Relaxed structures from a DFT study of interstitial Cu at the I2 stacking fault on (0001) in GaN (P63mc)

They can include metastable forms and reference structures, such as a clean host or a free molecule. Learned potentials proposed many of the starting structures, and made any amorphous part.

A guest at one site (CuGa120N120, charge +1), relaxed in r2SCAN:
241
Lattice="9.551 -5.5143 0 0 11.0286 0 -1.5918 -0.9191 25.9299" pbc="T T T"
Ga 4.776 -2.757 0.009
Ga 7.959 -2.757 0.007
Ga 0 0 0.007
Ga 3.184 0 0.007
Ga 6.367 0 0.009
Ga 1.592 2.758 0.007
Ga 4.776 2.758 0.007
Ga 7.959 2.758 0.009
Ga 0 5.515 0.009
Ga 3.184 5.515 0.009
Ga 6.368 5.515 0.009
Ga 1.592 8.272 0.007
N 4.776 -2.757 1.954
N 7.959 -2.757 1.953
N 0 0 1.952
N 3.184 0 1.952
N 6.367 0 1.954
N 1.592 2.758 1.952
N 4.775 2.758 1.952
N 7.959 2.758 1.954
N 0 5.515 1.954
N 3.184 5.515 1.954
N 6.368 5.515 1.954
N 1.592 8.272 1.953
Ga 6.368 -3.676 2.593
Ga 1.592 -0.918 2.593
Ga 4.775 -0.918 2.593
Ga 7.959 -0.919 2.593
Ga 0 1.839 2.593
Ga 3.184 1.839 2.593
Ga 6.367 1.839 2.593
Ga 1.592 4.596 2.593
Ga 4.776 4.596 2.593
Ga 7.96 4.596 2.593
Ga 0 7.353 2.593
Ga 3.184 7.353 2.593
N 6.368 -3.676 4.542
N 1.592 -0.919 4.541
N 4.776 -0.919 4.542
N 7.959 -0.918 4.542
N 0 1.839 4.541
N 3.184 1.839 4.541
N 6.367 1.839 4.542
N 1.592 4.596 4.542
N 4.775 4.596 4.542
N 7.959 4.596 4.542
N 0 7.353 4.542
N 3.184 7.353 4.542
Ga 4.776 -2.757 5.178
Ga 7.959 -2.756 5.178
Ga 0 0.001 5.177
Ga 3.184 0 5.177
Ga 6.367 0.001 5.178
Ga 1.592 2.758 5.177
Ga 4.775 2.758 5.178
Ga 7.959 2.758 5.178
Ga 0 5.515 5.178
Ga 3.184 5.515 5.178
Ga 6.367 5.515 5.178
Ga 1.592 8.272 5.178
N 4.776 -2.757 7.13
N 7.96 -2.756 7.129
N 0 0.001 7.129
N 3.184 0 7.129
N 6.367 0.001 7.129
N 1.592 2.758 7.129
N 4.775 2.757 7.13
N 7.958 2.757 7.129
N 0 5.515 7.13
N 3.184 5.515 7.129
N 6.367 5.514 7.129
N 1.593 8.272 7.129
Ga 6.368 -3.676 7.76
Ga 1.592 -0.919 7.761
Ga 4.776 -0.919 7.762
Ga 7.959 -0.918 7.762
Ga 0 1.839 7.761
Ga 3.183 1.838 7.76
Ga 6.367 1.838 7.762
Ga 1.592 4.597 7.762
Ga 4.775 4.595 7.762
Ga 7.959 4.596 7.761
Ga 0 7.354 7.76
Ga 3.185 7.352 7.762
N 6.37 -3.677 9.715
N 1.593 -0.919 9.716
N 4.777 -0.92 9.718
N 7.96 -0.916 9.718
N 0 1.839 9.716
N 3.181 1.837 9.715
N 6.365 1.838 9.718
N 1.592 4.598 9.718
N 4.774 4.594 9.718
N 7.959 4.595 9.716
N 0 7.356 9.715
N 3.186 7.352 9.718
Ga 4.78 -2.759 10.343
Ga 7.96 -2.755 10.342
Ga 0 0.001 10.34
Ga 3.185 -0.001 10.342
Ga 6.367 0.001 10.349
Ga 1.592 2.76 10.342
Ga 4.771 2.755 10.343
Ga 7.958 2.757 10.342
Ga 0 5.52 10.343
Ga 3.184 5.515 10.349
Ga 6.366 5.514 10.342
Ga 1.594 8.271 10.342
N 4.787 -2.763 12.302
N 7.962 -2.753 12.303
N 0 0.001 12.302
N 3.186 -0.004 12.303
N 6.367 0.001 12.311
N 1.589 2.762 12.303
N 4.764 2.751 12.302
N 7.955 2.758 12.303
N 0 5.528 12.302
N 3.184 5.515 12.311
N 6.365 5.511 12.303
N 1.597 8.272 12.303
Ga 7.956 -4.593 12.919
Ga 3.198 -1.846 12.917
Ga 6.371 -1.837 12.941
Ga 1.595 0.921 12.919
Ga 4.774 0.916 12.941
Ga 7.957 0.923 12.941
Ga 0 3.694 12.917
Ga 3.18 3.677 12.941
Ga 6.353 3.668 12.917
Ga 1.594 6.437 12.941
Ga 4.777 6.43 12.941
Ga 0 9.187 12.919
N 7.951 -4.59 14.888
N 3.223 -1.86 14.88
N 6.375 -1.838 14.904
N 1.6 0.924 14.888
N 4.771 0.913 14.904
N 7.956 0.926 14.904
N 0 3.722 14.88
N 3.176 3.676 14.904
N 6.328 3.654 14.88
N 1.595 6.441 14.904
N 4.78 6.428 14.904
N 0 9.181 14.888
Ga 6.362 -3.672 15.542
Ga 1.659 -0.957 15.465
Ga 4.791 -0.919 15.546
Ga 7.952 -0.905 15.546
Ga 3.189 1.842 15.542
Ga 6.359 1.826 15.546
Ga 0 1.916 15.465
Ga 1.599 4.609 15.546
Ga 4.76 4.595 15.546
Ga 7.892 4.557 15.465
Ga 0 7.346 15.542
Ga 3.192 7.34 15.546
Cu 0 0.001 16.913
N 6.335 -3.657 17.5
N 1.642 -0.948 17.516
N 4.78 -0.915 17.5
N 7.954 -0.917 17.5
N 6.368 1.833 17.5
N 0 1.896 17.516
N 3.216 1.857 17.5
N 1.597 4.598 17.5
N 4.771 4.599 17.5
N 7.909 4.567 17.516
N 0 7.315 17.5
N 3.183 7.347 17.5
Ga 7.855 -4.534 18.235
Ga 3.222 -1.86 18.162
Ga 6.364 -1.822 18.155
Ga 4.791 0.915 18.155
Ga 7.948 0.909 18.155
Ga 1.696 0.98 18.235
Ga 0 3.721 18.162
Ga 3.187 3.692 18.155
Ga 6.329 3.655 18.162
Ga 1.603 6.423 18.155
Ga 4.761 6.429 18.155
Ga 0 9.07 18.235
N 7.95 -4.589 20.139
N 3.188 -1.84 20.105
N 6.367 -1.837 20.103
N 1.601 0.925 20.139
N 4.777 0.92 20.103
N 7.959 0.919 20.103
N 0 3.682 20.105
N 3.184 3.677 20.103
N 6.363 3.674 20.105
N 1.592 6.433 20.103
N 4.775 6.434 20.103
N 0 9.18 20.139
Ga 6.348 -3.665 20.776
Ga 1.602 -0.925 20.765
Ga 4.777 -0.916 20.758
Ga 7.956 -0.918 20.758
Ga 3.203 1.85 20.776
Ga 6.369 1.836 20.758
Ga 0 1.85 20.765
Ga 1.595 4.596 20.758
Ga 4.774 4.598 20.758
Ga 7.949 4.59 20.765
Ga 0 7.331 20.776
Ga 3.182 7.35 20.758
N 6.363 -3.673 22.71
N 1.593 -0.919 22.702
N 4.776 -0.918 22.7
N 7.958 -0.919 22.7
N 0 1.84 22.702
N 3.188 1.841 22.71
N 6.368 1.838 22.7
N 1.593 4.595 22.7
N 4.776 4.597 22.7
N 7.958 4.595 22.703
N 0 7.348 22.71
N 3.183 7.352 22.7
Ga 7.958 -4.594 23.35
Ga 1.593 0.92 23.35
Ga 0 9.19 23.35
Ga 3.185 -1.839 23.35
Ga 6.367 -1.835 23.353
Ga 4.779 0.919 23.353
Ga 7.957 0.917 23.353
Ga 0 3.679 23.35
Ga 3.185 3.68 23.353
Ga 6.366 3.676 23.35
Ga 1.594 6.432 23.353
Ga 4.773 6.433 23.353
N 7.959 -4.595 25.292
N 3.184 -1.838 25.293
N 6.367 -1.837 25.295
N 1.592 0.92 25.292
N 4.776 0.919 25.295
N 7.959 0.919 25.295
N 0 3.677 25.293
N 3.184 3.677 25.295
N 6.367 3.676 25.293
N 1.593 6.433 25.295
N 4.775 6.433 25.295
N 0 9.191 25.292

A guest at one site (CuGa120N120, charge +1), relaxed in r2SCAN:
241
Lattice="9.551 -5.5143 0 0 11.0286 0 -1.5918 -0.9191 25.9299" pbc="T T T"
N 4.783 -2.761 1.943
N 7.967 -2.761 1.946
N 0.007 -0.003 1.946
N 3.191 -0.003 1.944
N 6.375 -0.003 1.943
N 1.599 2.754 1.946
N 4.783 2.754 1.943
N 7.966 2.754 1.943
N 0.007 5.511 1.944
N 3.191 5.511 1.943
N 6.374 5.511 1.944
N 1.599 8.268 1.943
Ga 6.374 -3.68 2.575
Ga 1.6 -0.923 2.575
Ga 4.783 -0.923 2.574
Ga 7.966 -0.922 2.575
Ga 0.007 1.835 2.578
Ga 3.192 1.834 2.575
Ga 6.375 1.835 2.574
Ga 1.599 4.593 2.575
Ga 4.782 4.592 2.574
Ga 7.966 4.591 2.575
Ga 0.007 7.349 2.574
Ga 3.191 7.349 2.574
N 6.372 -3.68 4.531
N 1.601 -0.924 4.531
N 4.783 -0.923 4.529
N 7.965 -0.92 4.531
N 0.007 1.835 4.537
N 3.193 1.834 4.531
N 6.375 1.835 4.529
N 1.6 4.594 4.531
N 4.782 4.591 4.529
N 7.965 4.59 4.531
N 0.007 7.35 4.529
N 3.191 7.349 4.529
Ga 4.78 -2.759 5.159
Ga 7.962 -2.758 5.155
Ga 0.007 -0.009 5.155
Ga 3.193 -0.005 5.157
Ga 6.372 -0.002 5.159
Ga 1.604 2.756 5.155
Ga 4.786 2.755 5.159
Ga 7.966 2.75 5.159
Ga 0.007 5.513 5.157
Ga 3.194 5.513 5.159
Ga 6.372 5.51 5.157
Ga 1.599 8.265 5.159
N 4.778 -2.758 7.117
N 7.958 -2.756 7.118
N 0.007 -0.013 7.118
N 3.195 -0.006 7.115
N 6.37 -0.001 7.117
N 7.966 2.748 7.117
N 1.607 2.758 7.118
N 4.787 2.756 7.117
N 0.007 5.515 7.115
N 3.195 5.514 7.117
N 6.371 5.509 7.115
N 1.599 8.263 7.117
Ga 6.363 -3.684 7.735
Ga 1.609 -0.93 7.735
Ga 7.965 -0.91 7.735
Ga 0.007 1.835 7.699
Ga 3.203 1.83 7.735
Ga 1.601 4.604 7.735
Ga 7.957 4.584 7.735
Ga 4.785 -0.924 7.754
Ga 6.375 1.835 7.752
Ga 4.781 4.591 7.754
Ga 3.191 7.349 7.752
Ga 0.007 7.351 7.754
N 0.007 1.835 9.647
N 6.344 -3.689 9.699
N 1.622 -0.944 9.699
N 4.784 -0.923 9.715
N 7.959 -0.892 9.699
N 3.221 1.825 9.699
N 6.375 1.835 9.712
N 1.606 4.623 9.699
N 4.782 4.591 9.715
N 7.943 4.57 9.699
N 0.007 7.35 9.715
N 3.191 7.349 9.712
Ga 7.874 -2.707 10.27
Ga 0.007 -0.11 10.27
Ga 1.691 2.807 10.27
Ga 4.766 -2.756 10.355
Ga 3.196 -0.006 10.351
Ga 6.362 0.009 10.355
Ga 7.962 2.736 10.355
Ga 4.8 2.758 10.355
Ga 0.007 5.516 10.351
Ga 3.204 5.523 10.355
Ga 6.37 5.508 10.351
Ga 1.604 8.251 10.355
Cu 0.007 1.835 11.659
N 4.778 -2.763 12.311
N 7.914 -2.73 12.338
N 0.007 -0.064 12.337
N 3.219 -0.02 12.309
N 6.374 0.002 12.311
N 1.651 2.784 12.337
N 4.788 2.751 12.311
N 7.962 2.75 12.311
N 0.007 5.543 12.309
N 3.191 5.516 12.311
N 6.346 5.495 12.309
N 1.604 8.265 12.311
Ga 7.873 -4.653 13.042
Ga 3.192 -1.856 12.966
Ga 6.336 -1.819 12.979
Ga 1.692 0.862 13.041
Ga 4.796 0.922 12.966
Ga 7.955 0.924 12.966
Ga 3.23 3.695 12.979
Ga 6.373 3.659 12.966
Ga 0.007 3.78 13.042
Ga 1.611 6.438 12.966
Ga 4.77 6.436 12.966
Ga 0.007 9.142 12.979
N 3.188 -1.842 14.915
N 6.367 -1.837 14.923
N 4.782 0.918 14.915
N 7.965 0.914 14.914
N 3.198 3.677 14.923
N 6.377 3.672 14.914
N 1.601 6.428 14.915
N 4.784 6.432 14.914
N 0.007 9.178 14.923
N 7.959 -4.603 14.95
N 1.607 0.911 14.95
N 0.007 3.682 14.95
Ga 6.361 -3.671 15.584
Ga 1.598 -0.939 15.584
Ga 4.775 -0.918 15.574
Ga 7.952 -0.915 15.584
Ga 0.007 1.835 15.577
Ga 3.204 1.843 15.584
Ga 6.375 1.835 15.57
Ga 1.613 4.599 15.584
Ga 4.791 4.596 15.574
Ga 7.967 4.576 15.584
Ga 0.007 7.34 15.574
Ga 3.191 7.349 15.57
N 6.372 -3.678 17.522
N 1.598 -0.926 17.522
N 4.78 -0.921 17.516
N 7.963 -0.922 17.522
N 0.007 1.835 17.516
N 3.193 1.837 17.522
N 6.374 1.835 17.513
N 1.602 4.593 17.522
N 4.785 4.593 17.516
N 7.967 4.589 17.522
N 0.007 7.346 17.516
N 3.191 7.349 17.513
Ga 7.966 -4.599 18.163
Ga 3.192 -1.843 18.166
Ga 6.371 -1.84 18.167
Ga 1.6 0.915 18.163
Ga 4.784 0.916 18.166
Ga 7.965 0.917 18.166
Ga 0.007 3.673 18.163
Ga 3.194 3.675 18.167
Ga 6.374 3.671 18.166
Ga 1.6 6.431 18.166
Ga 4.781 6.43 18.166
Ga 0.007 9.183 18.167
N 7.966 -4.599 20.107
N 3.191 -1.842 20.108
N 6.374 -1.841 20.109
N 1.599 0.916 20.107
N 4.783 0.915 20.108
N 7.966 0.916 20.108
N 0.007 3.673 20.107
N 3.192 3.673 20.109
N 6.374 3.672 20.108
N 1.599 6.43 20.108
N 4.782 6.43 20.108
N 0.007 9.186 20.109
Ga 6.374 -3.68 20.751
Ga 1.599 -0.923 20.751
Ga 4.782 -0.922 20.753
Ga 7.966 -0.922 20.751
Ga 0.007 1.835 20.75
Ga 3.191 1.835 20.751
Ga 6.374 1.835 20.753
Ga 1.599 4.592 20.751
Ga 4.783 4.592 20.753
Ga 7.966 4.592 20.751
Ga 0.007 7.348 20.753
Ga 3.191 7.349 20.753
N 6.375 -3.68 22.697
N 1.599 -0.922 22.697
N 4.783 -0.923 22.698
N 7.966 -0.923 22.697
N 0.007 1.835 22.697
N 3.191 1.835 22.697
N 6.375 1.835 22.698
N 1.599 4.592 22.697
N 4.783 4.592 22.698
N 7.966 4.592 22.697
N 0.007 7.349 22.698
N 3.191 7.349 22.698
Ga 7.966 -4.599 23.337
Ga 3.191 -1.841 23.337
Ga 6.375 -1.842 23.337
Ga 1.599 0.916 23.336
Ga 4.782 0.916 23.337
Ga 7.966 0.915 23.337
Ga 0.007 3.672 23.336
Ga 3.191 3.673 23.336
Ga 6.375 3.673 23.337
Ga 1.599 6.43 23.337
Ga 4.783 6.43 23.337
Ga 0.007 9.187 23.337
N 7.966 -4.599 25.287
N 3.191 -1.841 25.286
N 6.375 -1.842 25.286
N 1.599 0.916 25.286
N 4.783 0.916 25.286
N 7.966 0.915 25.286
N 0.007 3.672 25.286
N 3.191 3.673 25.285
N 6.375 3.673 25.286
N 1.599 6.43 25.286
N 4.783 6.43 25.286
N 0.007 9.187 25.286
Ga 3.191 -3.68 25.921
Ga 6.375 -3.68 25.922
Ga -1.585 -0.922 25.922
Ga 1.599 -0.922 25.921
Ga 4.783 -0.922 25.921
Ga 0.007 1.835 25.922
Ga 3.191 1.835 25.921
Ga 6.374 1.835 25.921
Ga -1.585 4.592 25.921
Ga 1.599 4.592 25.921
Ga 4.783 4.592 25.921
Ga 0.007 7.349 25.921

A guest at one site (CuGa120N120, charge +1), relaxed in r2SCAN:
241
Lattice="9.551 -5.5143 0 0 11.0286 0 -1.5918 -0.9191 25.9299" pbc="T T T"
Ga 9.549 -5.512 0.009
Ga 4.773 -2.755 0.007
Ga 7.956 -2.755 0.009
Ga 3.181 0.002 0.007
Ga 6.365 0.002 0.007
Ga 9.548 0.002 0.009
Ga 1.589 2.759 0.007
Ga 4.773 2.76 0.007
Ga 7.957 2.759 0.007
Ga 3.181 5.516 0.009
Ga 6.364 5.516 0.009
Ga 1.589 8.274 0.009
N 4.773 -2.755 1.953
N 7.957 -2.755 1.954
N -0.003 0.002 1.954
N 3.181 0.002 1.952
N 6.365 0.002 1.952
N 1.589 2.759 1.953
N 4.773 2.759 1.952
N 7.956 2.759 1.953
N -0.003 5.516 1.954
N 3.181 5.516 1.954
N 6.365 5.516 1.954
N 1.589 8.274 1.954
Ga 6.365 -3.674 2.593
Ga 1.589 -0.917 2.594
Ga 4.773 -0.917 2.593
Ga 7.956 -0.917 2.594
Ga -0.003 1.84 2.594
Ga 3.181 1.84 2.593
Ga 6.365 1.84 2.593
Ga 1.589 4.597 2.593
Ga 4.773 4.597 2.594
Ga 7.956 4.597 2.593
Ga -0.003 7.355 2.593
Ga 3.181 7.355 2.594
N 6.365 -3.674 4.542
N 1.589 -0.917 4.542
N 4.773 -0.917 4.541
N 7.957 -0.917 4.542
N -0.003 1.84 4.542
N 3.181 1.84 4.541
N 6.365 1.84 4.541
N 1.589 4.598 4.542
N 4.773 4.598 4.542
N 7.956 4.597 4.542
N -0.003 7.355 4.542
N 3.181 7.355 4.542
Ga 4.773 -2.755 5.178
Ga 7.957 -2.755 5.178
Ga -0.003 0.002 5.178
Ga 3.181 0.002 5.178
Ga 6.365 0.002 5.178
Ga 1.589 2.76 5.178
Ga 4.773 2.76 5.178
Ga 7.956 2.759 5.178
Ga -0.003 5.517 5.178
Ga 3.181 5.517 5.178
Ga 6.365 5.517 5.178
Ga 1.589 8.274 5.178
N 4.774 -2.755 7.129
N 7.957 -2.755 7.13
N -0.003 0.002 7.129
N 3.181 0.002 7.129
N 6.365 0.002 7.129
N 1.589 2.76 7.129
N 4.773 2.76 7.129
N 7.956 2.759 7.13
N -0.003 5.517 7.129
N 3.181 5.517 7.13
N 6.365 5.517 7.129
N 1.588 8.273 7.129
Ga 6.365 -3.675 7.762
Ga 1.589 -0.917 7.761
Ga 4.773 -0.917 7.761
Ga 7.957 -0.917 7.762
Ga -0.002 1.84 7.76
Ga 3.181 1.841 7.761
Ga 6.364 1.84 7.76
Ga 1.589 4.598 7.762
Ga 4.773 4.598 7.762
Ga 7.956 4.597 7.762
Ga -0.003 7.354 7.762
Ga 3.181 7.356 7.76
N 6.367 -3.675 9.718
N 1.589 -0.917 9.716
N 4.774 -0.917 9.716
N 7.958 -0.918 9.718
N 0 1.839 9.715
N 3.181 1.841 9.716
N 6.362 1.839 9.715
N 1.589 4.6 9.718
N 4.773 4.6 9.718
N 7.955 4.596 9.718
N -0.005 7.354 9.718
N 3.181 7.358 9.715
Ga 4.775 -2.756 10.342
Ga 7.961 -2.758 10.343
Ga -0.004 0.001 10.342
Ga 3.181 0.002 10.34
Ga 6.366 0.001 10.342
Ga 1.589 2.761 10.342
Ga 4.773 2.761 10.342
Ga 7.952 2.757 10.343
Ga -0.003 5.517 10.349
Ga 3.181 5.522 10.343
Ga 6.365 5.517 10.349
Ga 1.587 8.273 10.342
N 4.778 -2.755 12.303
N 7.968 -2.762 12.302
N -0.005 -0.002 12.303
N 3.181 0.002 12.302
N 6.367 -0.002 12.303
N 1.592 2.763 12.303
N 4.77 2.763 12.303
N 7.945 2.753 12.302
N -0.003 5.517 12.311
N 3.181 5.53 12.302
N 6.365 5.517 12.311
N 1.584 8.274 12.303
Ga 7.958 -4.597 12.941
Ga 3.181 -1.84 12.919
Ga 6.379 -1.844 12.917
Ga 1.586 0.923 12.919
Ga 4.776 0.923 12.919
Ga 7.955 0.918 12.941
Ga 0.001 3.679 12.941
Ga 3.181 3.695 12.917
Ga 6.361 3.679 12.941
Ga 1.587 6.439 12.941
Ga 4.775 6.439 12.941
Ga -0.017 9.184 12.917
N 7.961 -4.599 14.904
N 6.404 -1.858 14.88
N 3.181 -1.845 14.888
N 1.581 0.926 14.888
N 4.781 0.926 14.888
N 7.952 0.915 14.904
N 0.005 3.678 14.904
N 3.181 3.723 14.88
N 6.357 3.678 14.904
N 1.586 6.442 14.904
N 4.776 6.442 14.904
N -0.042 9.17 14.88
Ga 6.373 -3.687 15.546
Ga 1.522 -0.956 15.466
Ga 4.84 -0.956 15.466
Ga 7.972 -0.917 15.546
Ga -0.008 1.844 15.542
Ga 6.37 1.844 15.542
Ga 3.181 1.918 15.466
Ga 1.582 4.611 15.546
Ga 4.78 4.611 15.546
Ga 7.941 4.597 15.546
Ga -0.011 7.342 15.546
Ga 3.181 7.348 15.542
Cu 3.181 0.002 16.913
N 6.364 -3.679 17.5
N 1.539 -0.946 17.517
N 4.823 -0.946 17.517
N 7.961 -0.913 17.5
N -0.036 1.859 17.5
N 3.181 1.898 17.517
N 6.397 1.859 17.5
N 1.584 4.599 17.5
N 4.778 4.599 17.5
N 7.952 4.601 17.5
N -0.002 7.349 17.5
N 3.181 7.317 17.5
Ga 7.942 -4.598 18.155
Ga 3.181 -1.957 18.235
Ga 6.403 -1.858 18.162
Ga 7.972 0.917 18.155
Ga 1.484 0.982 18.235
Ga 4.877 0.982 18.235
Ga -0.006 3.694 18.155
Ga 3.181 3.722 18.162
Ga 6.368 3.694 18.155
Ga 1.578 6.425 18.155
Ga 4.784 6.425 18.155
Ga -0.041 9.171 18.162
N 7.956 -4.593 20.103
N 3.181 -1.847 20.139
N 6.369 -1.838 20.105
N 1.58 0.927 20.139
N 4.782 0.927 20.139
N 7.958 0.921 20.103
N -0.003 3.679 20.103
N 3.181 3.683 20.105
N 6.365 3.679 20.103
N 1.589 6.435 20.103
N 4.773 6.435 20.103
N -0.007 9.19 20.105
Ga 6.363 -3.677 20.758
Ga 1.579 -0.923 20.765
Ga 4.783 -0.923 20.765
Ga 7.958 -0.914 20.758
Ga -0.022 1.851 20.776
Ga 3.181 1.852 20.765
Ga 6.384 1.851 20.776
Ga 1.586 4.598 20.758
Ga 4.776 4.598 20.758
Ga 7.955 4.6 20.758
Ga 3.181 7.332 20.776
Ga -0.001 7.352 20.758
N 6.364 -3.674 22.7
N 1.588 -0.917 22.703
N 4.774 -0.917 22.703
N 7.956 -0.916 22.7
N -0.007 1.843 22.71
N 3.181 1.842 22.703
N 6.369 1.843 22.71
N 1.588 4.597 22.7
N 4.774 4.597 22.7
N 7.957 4.598 22.7
N 3.181 7.35 22.71
N -0.002 7.354 22.7
Ga 3.181 -1.837 23.35
Ga 1.588 0.922 23.35
Ga 4.774 0.922 23.35
Ga 7.953 -4.594 23.353
Ga 6.366 -1.837 23.35
Ga 7.96 0.92 23.353
Ga -0.003 3.681 23.353
Ga 3.181 3.68 23.35
Ga 6.365 3.682 23.353
Ga 1.587 6.433 23.353
Ga 4.775 6.433 23.353
Ga -0.004 9.192 23.35
N 7.956 -4.593 25.295
N 3.181 -1.836 25.292
N 6.365 -1.836 25.293
N 1.589 0.921 25.292
N 4.773 0.921 25.292
N 7.957 0.921 25.295
N -0.003 3.679 25.295
N 3.181 3.679 25.293
N 6.365 3.679 25.295
N 1.588 6.435 25.295
N 4.774 6.435 25.295
N -0.003 9.192 25.293
